Relaxed structures from a DFT study of an O vacancy in a stack of amorphous HfO2 between TaN(001) electrodes

They can include metastable forms and reference structures, such as a clean host or a free molecule. Learned potentials proposed many of the starting structures, and made any amorphous part.

A periodic cell (Hf57N65O113Ta65, net moment 1 μB), relaxed in r2SCAN:
300
Lattice="11.2093 0 0 0 11.2093 0 0.0931 0.4669 27.5963" pbc="T T T"
Ta 7.059 1.61 0.041
Ta 8.61 4.014 0.008
N 10.979 4.532 0.032
Ta 4.713 3.135 0.144
Ta 6.359 5.628 0.075
N 8.425 6.279 0.053
Ta 10.525 6.94 0.066
N 5.793 8.04 0.14
Ta 8.234 8.531 0.053
Ta 1.007 9.317 0.086
Ta 9.782 10.9 0.085
N 0.721 0.255 0.191
Ta 2.992 0.717 0.157
N 9.311 1.951 0.211
Ta 0.352 2.372 0.225
Ta 1.968 4.803 0.157
Ta 3.556 7.528 0.202
N 3.293 9.752 0.248
Ta 5.39 10.419 0.182
N 7.598 10.646 0.179
Ta 1.591 7.201 2.025
Ta 2.339 2.921 2.121
N 8.888 4.217 2.095
Ta 3.969 5.479 2.077
N 7.942 8.332 2.064
Ta 4.981 1.135 2.2
Ta 6.729 3.684 2.164
N 6.195 5.849 2.192
N 10.614 6.727 2.243
Ta 10.134 8.906 2.213
N 9.667 11.222 2.23
N 2.709 0.793 2.273
Ta 9.169 2.135 2.327
N 0.2 2.333 2.338
N 4.525 3.319 2.312
Ta 8.403 6.258 2.252
N 1.216 9.254 2.304
N 5.56 10.175 2.257
Ta 0.59 0.091 2.398
N 7.141 1.467 2.421
N 1.844 5.071 2.41
N 3.696 7.675 2.412
Ta 5.851 8.01 2.446
Ta 3.364 9.878 2.443
Ta 7.693 10.472 2.378
Ta 10.956 4.55 2.459
N 4.181 5.327 4.307
Ta 7.967 8.47 4.292
Ta 2.836 0.551 4.414
Ta 0.157 2.586 4.433
N 6.75 3.825 4.359
Ta 8.95 4.139 4.383
Ta 6.249 6.005 4.393
Ta 10.521 6.626 4.428
N 1.521 7.211 4.37
Ta 5.363 10.187 4.44
Ta 9.845 10.928 4.425
N 4.934 1.128 4.454
N 9.263 1.865 4.519
N 2.377 2.872 4.47
Ta 1.053 9.434 4.506
N 0.69 0.452 4.579
Ta 4.664 3.254 4.626
Ta 2.059 5.101 4.599
N 8.396 6.299 4.59
Ta 3.776 7.477 4.575
N 10.147 8.766 4.578
N 7.575 10.641 4.63
Ta 7.069 1.605 4.675
N 11.112 4.644 4.733
N 5.84 8.129 4.736
N 3.23 9.601 4.654
N 8.019 8.395 6.356
N 2.939 0.826 6.575
N 0.153 2.329 6.623
Ta 6.732 3.609 6.647
N 8.781 4.272 6.593
Ta 4.013 5.568 6.613
N 6.262 5.795 6.621
N 0.987 9.155 6.615
Ta 5.067 1.261 6.746
Ta 9.201 2.099 6.695
N 4.425 3.423 6.718
N 1.869 4.864 6.676
N 10.641 6.703 6.654
Ta 1.645 7.042 6.676
N 3.708 7.788 6.739
N 5.372 10.248 6.688
N 9.749 11.045 6.665
Ta 0.808 0.186 6.774
N 7.238 1.28 6.784
Ta 3.118 9.895 6.79
Ta 2.27 2.788 6.918
Ta 5.944 8.033 6.895
Ta 10.912 4.517 6.978
Ta 8.401 6.41 6.991
Ta 10.032 8.829 6.975
Ta 7.608 10.362 7.024
Ta 2.797 0.737 8.824
Ta 4.704 3.208 8.802
N 6.797 3.814 8.842
Ta 1.991 5.156 8.799
N 4.136 5.452 8.826
N 1.613 7.231 8.818
Ta 1.003 9.313 8.791
Ta 7.044 1.709 8.856
N 9.291 1.947 8.851
Ta 0.24 2.509 8.858
Ta 9.024 4.115 8.931
Ta 6.267 5.968 8.86
Ta 10.569 6.792 8.909
Ta 3.941 7.633 8.87
Ta 5.462 10.031 8.903
Ta 9.843 11.019 8.856
N 0.677 0.338 8.991
N 4.972 1.01 8.975
N 3.213 9.743 8.993
N 2.481 2.945 9.14
N 7.608 10.703 9.166
N 11.147 4.696 9.254
N 8.454 6.261 9.269
Ta 8.018 8.455 9.261
N 10.119 8.89 9.325
N 5.962 8.011 9.647
O 1.143 9.273 10.838
O 6.914 1.477 10.872
O 2.026 5.158 10.912
O 3.04 0.766 10.979
O 0.322 2.529 10.992
O 9.168 4.127 10.98
O 6.376 5.722 11.01
O 3.691 7.708 10.98
O 5.047 10.148 11.022
O 9.777 11.19 11.034
O 4.65 3.13 11.054
O 10.503 6.811 11.083
Hf 7.809 10.816 11.293
Hf 2.446 2.973 11.365
Hf 3.012 9.77 11.446
Hf 8.385 5.947 11.498
Hf 10.514 8.939 11.547
Hf 11.161 4.661 11.624
Hf 5.071 1.064 11.663
Hf 5.768 7.672 11.713
Hf 2.812 6.374 12.439
Hf 10.882 1.3 12.547
Hf 5.387 4.236 12.777
O 4.751 6.175 12.799
O 0.053 10.495 12.838
O 6.416 11.206 12.768
O 7.521 7.299 12.871
O 2.433 8.323 12.946
O 3.217 4.253 13.016
O 1.789 1.839 13.077
O 7.349 4.278 13.117
O 9.672 5.441 13.109
O 8.962 1.668 13.253
O 1.003 5.72 13.274
O 8.593 10.037 13.315
O 3.289 10.664 13.292
O 5.037 2.201 13.44
O 10.839 3.303 13.453
O 10.538 8.167 13.542
O 5.338 8.635 13.57
Hf 1.581 3.748 14.085
Hf 8.934 3.688 14.153
Hf 7.549 0.543 14.291
Hf 7.23 8.426 14.5
Hf 3.542 8.874 14.521
Hf 10.28 9.987 14.546
Hf 10.81 6.454 14.582
O 0.157 0.852 14.66
Hf 2.362 0.625 14.783
O 5.318 4.343 15.003
O 3.077 6.912 14.982
O 7.053 2.167 15.306
O 2.848 2.664 15.333
O 6.606 10.206 15.341
O 2.006 9.869 15.497
O 4.236 0.404 15.573
Hf 4.89 2.408 15.58
O 9.402 5.312 15.589
O 0.845 4.965 15.726
O 8.953 8.729 15.717
O 8.975 11.418 15.696
O 6.666 7.076 15.775
O 9.452 2.805 16.069
O 0.533 7.515 16.084
Hf 5.993 5.455 16.531
O 10.863 10.34 16.53
Hf 10.848 1.289 16.552
Hf 2.247 6.202 16.634
O 1.665 0.985 16.938
Hf 5.502 10.596 16.999
O 4.138 5.654 17.196
Hf 1.046 9.114 17.23
O 5.74 1.456 17.252
Hf 7.804 1.858 17.345
O 7.069 3.892 17.294
Hf 10.143 4.529 17.326
O 0.327 3.062 17.499
Hf 8.99 9.805 17.47
O 2.555 7.842 17.74
O 7.36 10.947 17.824
O 4.092 3.105 18.006
O 9.606 0.698 18.081
O 5.529 8.889 18.24
Hf 2.076 2.487 18.276
O 8.803 5.588 18.479
O 11.247 5.991 18.515
O 10.624 8.719 18.462
O 9.188 3.127 18.645
O 2.233 4.758 18.613
O 4.236 11.073 18.629
O 6.16 5.811 18.743
O 8.135 8.302 18.652
Hf 3.667 9.05 19.017
O 1.778 9.94 19.016
Hf 4.93 1.634 19.29
O 6.898 2.279 19.321
Hf 4.214 5.066 19.253
Hf 7.47 4.289 19.362
Hf 9.654 7.16 19.441
O 0.792 1.591 19.638
O 4.147 7.141 19.636
Hf 6.398 7.72 19.722
Hf 9.995 1.582 19.919
O 3.105 2.187 20.148
Hf 1.236 5.645 20.194
O 10.412 10.795 20.392
O 5.438 3.955 20.62
Hf 0.792 9.657 20.693
O 8.374 0.726 20.765
O 7.963 6.682 20.779
O 1.66 7.654 20.836
O 0.708 3.919 20.997
O 4.153 9.262 21.008
O 7.039 9.285 21.002
O 5.516 0.823 21.063
O 8.38 3.566 21.065
O 3.165 5.344 21.069
O 10.569 6.006 21.066
O 10.222 8.528 21.131
O 5.586 6.902 21.526
Hf 1.567 2.001 21.571
Hf 8.84 10.176 21.675
Hf 7.123 1.903 21.786
O 10.636 2.042 21.849
O 1.71 11.018 21.833
Hf 3.542 7.396 21.869
Hf 10.051 4.184 22.063
Hf 5.587 10.249 22.177
Hf 4.567 4.255 22.57
Hf 7.193 6.911 22.726
O 2.87 3.092 22.827
Hf 10.412 7.307 22.798
O 7.17 11.292 22.888
O 9.103 5.772 23.167
O 8.675 8.466 23.183
O 9.834 11.064 23.197
O 5.83 2.596 23.254
O 6.461 5.071 23.332
O 2.62 8.696 23.307
O 8.677 2.723 23.404
O 3.889 6.032 23.392
O 4.244 11.158 23.436
O 5.906 8.56 23.462
O 0.782 6.387 23.611
O 1.196 1.365 23.701
O 11.153 3.785 23.66
O 11.198 8.894 23.872
Hf 2.342 10.755 23.877
Hf 10.367 1.708 24.063
Hf 7.387 3.787 24.708
Hf 9.561 9.768 24.836
Hf 5.268 1.228 24.903
Hf 2.275 2.932 24.866
O 4.247 3.772 24.879
Hf 1.503 7.891 25.009
Hf 11.082 5.049 25.289
O 3.081 1.156 25.376
Hf 4.202 5.777 25.423
O 7.132 1.908 25.487
O 6.126 6.557 25.546
Hf 5.835 8.607 25.511
O 9.839 0.496 25.614
O 9.117 4.45 25.571
O 2.017 5.17 25.564
O 10.754 7.007 25.642
O 3.717 7.835 25.601
O 7.836 9.01 25.637
O 1.66 9.889 25.576
O 5.521 10.591 25.686
O 0.37 2.855 25.756
N 6.661 4.149 26.695
N 10.351 9.391 26.732
N 5.038 1.66 26.919
N 1.599 7.52 27.325
N 2.624 3.236 27.373
N 4.234 5.785 27.516

A periodic cell (Hf57N65O113Ta65), relaxed in r2SCAN:
300
Lattice="11.2093 0 0 0 11.2093 0 0.0931 0.4669 27.5963" pbc="T T T"
Ta 7.048 1.593 0.031
Ta 8.597 4.004 0.002
N 10.977 4.515 0.034
Ta 8.223 8.519 0.048
Ta 2.986 0.714 0.147
Ta 4.704 3.126 0.138
Ta 6.341 5.619 0.07
N 8.415 6.267 0.062
Ta 10.524 6.927 0.067
N 5.785 8.03 0.138
Ta 1 9.311 0.073
Ta 9.774 10.888 0.076
N 0.713 0.245 0.194
N 9.303 1.937 0.207
Ta 0.343 2.363 0.223
Ta 1.963 4.802 0.162
Ta 3.559 7.514 0.203
Ta 5.378 10.402 0.176
N 7.589 10.63 0.181
N 3.283 9.744 0.251
Ta 1.578 7.194 2.03
Ta 2.317 2.914 2.132
N 8.883 4.204 2.085
Ta 3.964 5.469 2.077
N 7.942 8.32 2.067
Ta 4.976 1.134 2.183
Ta 6.716 3.675 2.166
N 6.185 5.839 2.19
N 10.601 6.715 2.247
Ta 10.125 8.898 2.201
N 9.658 11.2 2.232
N 2.706 0.787 2.271
Ta 9.153 2.124 2.318
N 0.18 2.318 2.338
N 4.51 3.312 2.312
Ta 8.388 6.239 2.261
N 1.201 9.246 2.3
N 5.538 10.169 2.262
Ta 0.584 0.083 2.403
N 7.13 1.461 2.424
N 1.839 5.07 2.426
N 3.684 7.666 2.418
Ta 5.845 8.001 2.442
Ta 3.345 9.87 2.449
Ta 7.673 10.465 2.385
Ta 10.951 4.536 2.458
N 4.172 5.328 4.311
Ta 7.953 8.474 4.294
Ta 2.833 0.552 4.42
N 4.928 1.143 4.419
Ta 0.146 2.581 4.434
N 6.724 3.804 4.37
Ta 8.934 4.138 4.376
Ta 6.239 6 4.393
Ta 10.5 6.618 4.429
N 1.504 7.208 4.381
Ta 9.83 10.93 4.431
N 9.253 1.869 4.519
N 2.364 2.869 4.485
Ta 1.033 9.43 4.507
Ta 5.337 10.197 4.45
N 0.684 0.448 4.585
Ta 2.054 5.105 4.617
N 8.379 6.299 4.597
Ta 3.76 7.472 4.579
N 10.131 8.763 4.569
N 7.557 10.639 4.639
Ta 7.065 1.588 4.686
Ta 4.626 3.256 4.65
N 11.099 4.64 4.736
N 5.821 8.13 4.733
N 3.206 9.596 4.662
N 8.004 8.389 6.36
N 2.926 0.824 6.583
N 0.127 2.332 6.628
N 8.765 4.263 6.592
Ta 4 5.565 6.629
N 6.247 5.791 6.631
N 0.965 9.162 6.625
Ta 5.059 1.261 6.705
Ta 9.174 2.092 6.703
Ta 6.714 3.602 6.669
N 1.851 4.866 6.697
N 10.623 6.706 6.661
Ta 1.622 7.045 6.688
N 3.684 7.785 6.747
N 5.352 10.245 6.692
N 9.732 11.046 6.668
Ta 0.787 0.193 6.784
N 7.219 1.283 6.813
N 4.407 3.418 6.756
Ta 3.093 9.893 6.802
Ta 2.245 2.785 6.933
Ta 5.924 8.03 6.892
Ta 10.895 4.516 6.988
Ta 8.386 6.4 6.992
Ta 10.014 8.834 6.98
Ta 7.589 10.36 7.031
Ta 2.769 0.744 8.834
Ta 4.684 3.215 8.83
Ta 1.969 5.17 8.821
N 4.117 5.456 8.844
N 1.588 7.237 8.829
Ta 0.978 9.309 8.813
N 4.934 1.022 8.902
Ta 7.001 1.703 8.888
N 9.26 1.953 8.862
Ta 0.218 2.514 8.875
N 6.777 3.814 8.863
Ta 9.001 4.117 8.94
Ta 6.246 5.978 8.876
Ta 10.536 6.805 8.928
Ta 3.924 7.639 8.885
Ta 5.436 10.033 8.911
Ta 9.8 11.031 8.866
N 0.64 0.337 8.999
N 3.19 9.749 9.007
N 2.457 2.957 9.152
Ta 7.991 8.463 9.245
N 7.571 10.697 9.182
N 11.123 4.71 9.255
N 8.427 6.266 9.28
N 10.088 8.907 9.33
N 5.946 8.019 9.671
O 6.816 1.435 10.892
O 1.997 5.185 10.937
O 1.111 9.272 10.857
O 3.02 0.773 10.968
O 0.306 2.557 11.007
O 9.155 4.128 10.99
O 6.351 5.742 11.015
O 3.668 7.709 10.987
O 5.063 10.155 11.037
O 9.719 11.21 11.029
O 4.619 3.111 11.089
O 10.451 6.826 11.083
Hf 7.759 10.805 11.325
Hf 2.424 3.013 11.386
Hf 8.361 5.935 11.514
Hf 2.997 9.772 11.455
Hf 10.46 8.988 11.58
Hf 11.138 4.688 11.661
Hf 5 1.037 11.805
Hf 5.733 7.67 11.75
Hf 2.78 6.405 12.49
Hf 10.842 1.329 12.56
Hf 5.352 4.228 12.827
O 4.724 6.174 12.814
O 0.052 10.553 12.809
O 6.425 11.209 12.843
O 7.509 7.315 12.852
O 2.463 8.37 12.96
O 1.801 1.892 13.079
O 3.184 4.283 13.053
O 7.327 4.289 13.115
O 9.649 5.463 13.127
O 3.406 10.748 13.238
O 8.942 1.69 13.257
O 0.974 5.744 13.314
O 8.652 9.992 13.285
O 4.969 2.226 13.499
O 10.824 3.331 13.469
O 10.604 8.167 13.506
O 5.325 8.599 13.632
Hf 1.558 3.79 14.14
Hf 8.913 3.703 14.168
Hf 7.633 0.475 14.337
Hf 7.302 8.428 14.51
Hf 10.78 6.486 14.641
Hf 3.538 8.854 14.591
Hf 10.513 9.937 14.607
Hf 2.379 0.662 14.703
O 0.179 0.92 14.653
O 5.326 4.345 15.033
O 3.027 6.933 15.022
O 1.683 9.916 15.094
O 7.04 2.084 15.332
O 2.817 2.698 15.395
O 6.601 10.151 15.353
O 4.231 0.44 15.58
O 9.339 5.312 15.595
O 9.115 11.322 15.649
Hf 4.882 2.423 15.671
O 9.052 8.691 15.71
O 0.728 5.014 15.77
O 6.713 7.073 15.773
O 0.575 7.607 16.047
O 9.445 2.776 16.063
Hf 5.997 5.482 16.546
Hf 10.876 1.25 16.554
O 10.948 10.31 16.647
Hf 2.191 6.221 16.749
O 3.606 9.272 16.704
O 1.712 0.886 16.918
Hf 5.471 10.584 17.016
Hf 1.363 9.2 17.066
O 4.142 5.779 17.213
O 5.752 1.419 17.292
O 7.062 3.887 17.294
Hf 10.171 4.508 17.286
Hf 7.809 1.853 17.371
O 0.374 3.025 17.426
Hf 9.076 9.787 17.48
O 7.404 10.925 17.738
O 4.14 3.107 17.936
O 9.59 0.711 18.071
Hf 2.114 2.443 18.197
O 5.658 8.847 18.234
O 8.844 5.593 18.451
O 0.085 5.948 18.463
O 9.23 3.135 18.639
O 2.268 4.735 18.563
O 10.813 8.722 18.562
O 6.186 5.799 18.748
O 8.237 8.306 18.662
O 4.353 11.04 18.717
Hf 3.723 8.918 18.867
O 1.925 9.903 18.923
Hf 4.238 5.036 19.231
Hf 4.965 1.627 19.306
O 6.942 2.279 19.323
Hf 7.525 4.302 19.353
Hf 9.748 7.159 19.409
O 0.791 1.576 19.577
O 4.133 7.096 19.589
Hf 6.466 7.716 19.718
Hf 9.991 1.58 19.909
O 3.111 2.183 20.078
Hf 1.278 5.634 20.156
O 10.392 10.795 20.358
Hf 0.758 9.595 20.48
O 5.445 3.919 20.614
O 8.377 0.719 20.772
O 8.008 6.65 20.767
O 1.658 7.629 20.851
O 0.742 3.899 20.962
O 3.192 5.321 21.044
O 10.618 5.994 21.039
O 4.215 9.205 20.956
O 7.074 9.268 21.003
O 5.531 0.84 21.088
O 8.422 3.554 21.065
O 10.224 8.519 21.121
Hf 1.579 1.936 21.508
O 5.612 6.864 21.488
Hf 8.859 10.166 21.664
O 1.676 10.945 21.744
Hf 7.154 1.896 21.812
O 10.659 2.029 21.829
Hf 3.559 7.402 21.831
Hf 10.108 4.175 22.035
Hf 5.582 10.238 22.132
Hf 4.572 4.243 22.546
Hf 7.219 6.881 22.694
O 2.887 3.047 22.773
Hf 10.44 7.301 22.772
O 7.173 11.269 22.89
O 9.151 5.751 23.15
O 8.693 8.438 23.181
O 9.849 11.045 23.196
O 5.84 2.587 23.272
O 6.482 5.054 23.33
O 2.633 8.653 23.303
O 8.687 2.686 23.409
O 3.904 6.023 23.372
O 5.911 8.535 23.44
O 4.225 11.119 23.416
O 11.191 3.756 23.648
O 0.78 6.36 23.626
O 1.206 1.323 23.652
Hf 2.316 10.684 23.796
O 11.204 8.867 23.89
Hf 10.385 1.681 24.047
Hf 7.389 3.755 24.702
Hf 2.265 2.907 24.797
Hf 9.56 9.746 24.824
Hf 5.246 1.204 24.888
O 4.216 3.763 24.858
Hf 1.504 7.864 25.014
Hf 11.081 5.034 25.27
O 3.078 1.167 25.364
Hf 4.195 5.762 25.402
O 7.117 1.883 25.493
Hf 5.831 8.593 25.472
O 9.846 0.479 25.61
O 9.116 4.433 25.569
O 2.013 5.175 25.576
O 6.114 6.547 25.556
O 3.716 7.819 25.605
O 7.83 8.994 25.634
O 1.667 9.872 25.557
O 0.384 2.832 25.749
O 10.757 6.985 25.658
O 5.507 10.573 25.686
N 6.65 4.139 26.685
N 10.341 9.376 26.729
N 5.031 1.645 26.913
N 1.597 7.515 27.334
N 2.615 3.235 27.405
N 4.221 5.767 27.506

A periodic cell (Hf57N65O113Ta65, net moment 1 μB), relaxed in r2SCAN:
300
Lattice="11.2093 0 0 0 11.2093 0 0.0931 0.4669 27.5963" pbc="T T T"
Ta 7.06 1.609 0.041
Ta 8.61 4.013 0.008
N 10.979 4.532 0.032
Ta 4.714 3.134 0.144
Ta 6.359 5.629 0.075
N 8.425 6.278 0.053
Ta 10.525 6.94 0.066
N 5.793 8.04 0.141
Ta 8.234 8.53 0.053
Ta 1.007 9.316 0.085
Ta 9.783 10.899 0.084
N 0.722 0.254 0.19
Ta 2.993 0.716 0.157
N 9.311 1.951 0.211
Ta 0.353 2.372 0.225
Ta 1.968 4.803 0.156
Ta 3.557 7.527 0.201
N 3.293 9.752 0.247
Ta 5.39 10.419 0.182
N 7.599 10.646 0.179
Ta 1.592 7.201 2.024
Ta 2.339 2.92 2.12
N 8.888 4.217 2.094
Ta 3.97 5.478 2.076
N 7.942 8.332 2.064
Ta 4.98 1.132 2.204
Ta 6.73 3.683 2.163
N 6.196 5.849 2.193
N 10.616 6.727 2.243
Ta 10.135 8.905 2.213
N 9.669 11.221 2.229
N 2.709 0.793 2.272
Ta 9.17 2.135 2.328
N 0.2 2.332 2.338
N 4.525 3.317 2.311
Ta 8.405 6.258 2.252
N 1.217 9.254 2.304
N 5.562 10.174 2.256
Ta 0.592 0.089 2.397
N 7.143 1.465 2.421
N 1.845 5.071 2.409
N 3.696 7.674 2.412
Ta 5.85 8.01 2.446
Ta 3.365 9.877 2.442
Ta 7.697 10.471 2.378
Ta 10.957 4.55 2.458
N 4.182 5.324 4.307
Ta 7.969 8.467 4.292
Ta 2.833 0.549 4.412
Ta 0.16 2.586 4.431
N 6.756 3.829 4.357
Ta 8.953 4.138 4.382
Ta 6.249 6.004 4.394
Ta 10.524 6.625 4.427
N 1.523 7.21 4.369
Ta 5.366 10.181 4.437
Ta 9.846 10.927 4.424
N 4.932 1.121 4.464
N 9.263 1.863 4.518
N 2.379 2.87 4.469
Ta 1.057 9.433 4.505
N 0.689 0.451 4.578
Ta 4.672 3.251 4.619
Ta 2.059 5.099 4.597
N 8.398 6.298 4.59
Ta 3.779 7.476 4.575
N 10.149 8.765 4.577
N 7.576 10.64 4.628
Ta 7.065 1.607 4.671
N 11.113 4.643 4.733
N 5.844 8.127 4.738
N 3.234 9.601 4.653
N 8.021 8.394 6.357
N 2.938 0.825 6.572
N 0.155 2.329 6.622
Ta 6.736 3.607 6.642
N 8.784 4.271 6.593
Ta 4.015 5.566 6.611
N 6.265 5.794 6.622
N 0.99 9.154 6.614
Ta 9.202 2.097 6.693
N 4.428 3.421 6.709
N 1.871 4.863 6.674
N 10.644 6.703 6.653
Ta 1.648 7.041 6.674
N 3.71 7.787 6.739
N 5.374 10.245 6.69
N 9.75 11.044 6.663
Ta 0.811 0.185 6.773
Ta 5.066 1.258 6.76
N 7.237 1.28 6.778
Ta 3.122 9.894 6.79
Ta 2.275 2.788 6.916
Ta 5.946 8.031 6.896
Ta 10.915 4.517 6.977
Ta 8.404 6.408 6.99
Ta 10.034 8.828 6.974
Ta 7.611 10.362 7.022
Ta 2.804 0.734 8.824
N 9.296 1.946 8.847
Ta 4.704 3.204 8.799
N 6.798 3.811 8.837
Ta 1.993 5.153 8.798
N 4.137 5.45 8.823
N 1.613 7.228 8.815
Ta 1.004 9.314 8.791
Ta 7.051 1.708 8.852
Ta 0.242 2.509 8.856
Ta 9.027 4.115 8.93
Ta 6.268 5.965 8.858
Ta 10.57 6.787 8.91
Ta 3.942 7.632 8.869
Ta 5.465 10.027 8.905
Ta 9.849 11.014 8.854
N 0.684 0.339 8.987
N 4.98 1.004 8.998
N 3.215 9.74 8.991
N 2.484 2.942 9.139
N 7.614 10.701 9.164
N 11.149 4.693 9.254
N 8.453 6.259 9.273
Ta 8.021 8.453 9.261
N 10.121 8.884 9.325
N 5.965 8.006 9.648
O 1.143 9.271 10.837
O 6.936 1.482 10.868
O 2.027 5.155 10.91
O 3.041 0.764 10.979
O 0.327 2.526 10.991
O 4.654 3.133 11.043
O 9.172 4.123 10.979
O 6.371 5.715 11.014
O 3.69 7.705 10.979
O 5.044 10.137 11.025
O 9.79 11.186 11.03
O 10.503 6.807 11.083
Hf 7.823 10.816 11.288
Hf 2.451 2.969 11.364
Hf 8.383 5.938 11.502
Hf 10.517 8.935 11.549
Hf 3.01 9.768 11.45
Hf 5.085 1.061 11.633
Hf 11.164 4.657 11.624
Hf 5.767 7.677 11.715
Hf 2.812 6.371 12.436
Hf 10.89 1.297 12.547
Hf 5.396 4.248 12.753
O 4.753 6.18 12.801
O 0.058 10.491 12.842
O 6.422 11.206 12.754
O 7.519 7.299 12.87
O 2.431 8.317 12.947
O 3.225 4.25 13.01
O 1.793 1.837 13.078
O 7.357 4.283 13.107
O 9.675 5.437 13.108
O 8.97 1.664 13.245
O 1.007 5.715 13.272
O 8.6 10.036 13.311
O 3.274 10.656 13.294
O 5.052 2.2 13.417
O 10.844 3.3 13.454
O 10.54 8.164 13.545
O 5.337 8.637 13.574
Hf 1.588 3.746 14.083
Hf 8.936 3.682 14.151
Hf 7.558 0.536 14.281
Hf 7.229 8.425 14.503
Hf 3.537 8.87 14.525
Hf 10.814 6.449 14.581
Hf 10.285 9.986 14.551
O 0.16 0.851 14.664
Hf 2.361 0.62 14.784
O 5.326 4.344 14.99
O 3.074 6.908 14.985
O 7.072 2.173 15.286
O 2.863 2.663 15.325
O 6.612 10.209 15.336
Hf 4.904 2.4 15.527
O 2.003 9.866 15.503
O 4.24 0.395 15.554
O 9.404 5.31 15.585
O 0.847 4.961 15.725
O 8.953 8.733 15.72
O 8.98 11.417 15.692
O 6.666 7.075 15.778
O 9.459 2.804 16.068
O 0.529 7.511 16.086
Hf 5.99 5.451 16.525
O 10.865 10.343 16.536
Hf 10.852 1.291 16.557
Hf 2.246 6.198 16.639
O 1.673 0.994 16.94
Hf 5.499 10.603 16.991
O 5.731 1.472 17.229
O 4.137 5.649 17.193
Hf 1.041 9.107 17.233
Hf 7.802 1.865 17.336
O 7.079 3.898 17.285
Hf 10.145 4.531 17.325
O 0.331 3.065 17.503
Hf 8.986 9.811 17.471
O 2.558 7.844 17.736
O 7.355 10.957 17.816
O 9.602 0.702 18.081
O 4.095 3.127 18.06
O 5.53 8.895 18.238
Hf 2.076 2.487 18.288
O 8.804 5.59 18.477
O 11.247 5.995 18.515
O 10.621 8.723 18.467
O 9.189 3.129 18.641
O 2.229 4.765 18.612
O 4.237 11.079 18.62
O 6.158 5.808 18.742
O 8.134 8.306 18.651
Hf 3.669 9.054 19.014
O 1.778 9.94 19.014
Hf 4.933 1.635 19.291
O 6.899 2.281 19.307
Hf 4.216 5.059 19.253
Hf 7.472 4.289 19.358
Hf 9.651 7.161 19.441
O 0.783 1.595 19.639
O 4.148 7.146 19.634
Hf 6.395 7.719 19.718
Hf 9.985 1.585 19.92
O 3.1 2.16 20.162
Hf 1.236 5.647 20.195
O 10.406 10.798 20.392
O 5.442 3.951 20.628
Hf 0.786 9.658 20.688
O 8.366 0.724 20.765
O 7.961 6.681 20.776
O 1.658 7.654 20.836
O 0.709 3.92 20.999
O 4.151 9.266 21.007
O 7.037 9.284 21.002
O 5.52 0.825 21.064
O 8.386 3.558 21.059
O 3.167 5.344 21.067
O 10.568 6.007 21.065
O 10.22 8.528 21.132
O 5.585 6.902 21.524
Hf 1.564 1.997 21.575
Hf 8.837 10.176 21.675
Hf 7.125 1.905 21.795
O 1.702 11.014 21.834
O 10.631 2.042 21.85
Hf 3.543 7.397 21.865
Hf 10.052 4.185 22.061
Hf 5.585 10.251 22.175
Hf 4.565 4.254 22.57
Hf 7.192 6.911 22.724
O 2.866 3.092 22.83
Hf 10.41 7.307 22.797
O 7.168 11.292 22.893
O 9.1 5.772 23.165
O 8.673 8.465 23.183
O 9.832 11.064 23.198
O 5.827 2.595 23.259
O 6.459 5.071 23.332
O 2.619 8.693 23.308
O 8.671 2.72 23.403
O 3.888 6.034 23.391
O 4.242 11.156 23.436
O 5.905 8.56 23.461
O 0.778 6.384 23.611
O 1.194 1.362 23.703
O 11.148 3.783 23.66
O 11.197 8.892 23.873
Hf 2.34 10.751 23.875
Hf 10.365 1.708 24.063
Hf 7.385 3.788 24.71
Hf 9.56 9.768 24.835
Hf 5.268 1.226 24.903
Hf 2.276 2.93 24.867
O 4.246 3.774 24.881
Hf 1.502 7.888 25.009
Hf 11.082 5.048 25.288
O 3.082 1.155 25.377
Hf 4.202 5.778 25.422
O 7.132 1.908 25.489
O 6.127 6.557 25.547
Hf 5.835 8.606 25.509
O 9.839 0.496 25.614
O 9.116 4.449 25.571
O 2.016 5.172 25.565
O 10.753 7.006 25.643
O 3.717 7.835 25.601
O 7.836 9.009 25.637
O 1.66 9.886 25.576
O 5.521 10.59 25.687
O 0.371 2.855 25.756
N 6.661 4.149 26.697
N 10.351 9.391 26.732
N 5.039 1.66 26.919
N 1.599 7.52 27.325
N 2.625 3.235 27.373
N 4.234 5.783 27.515
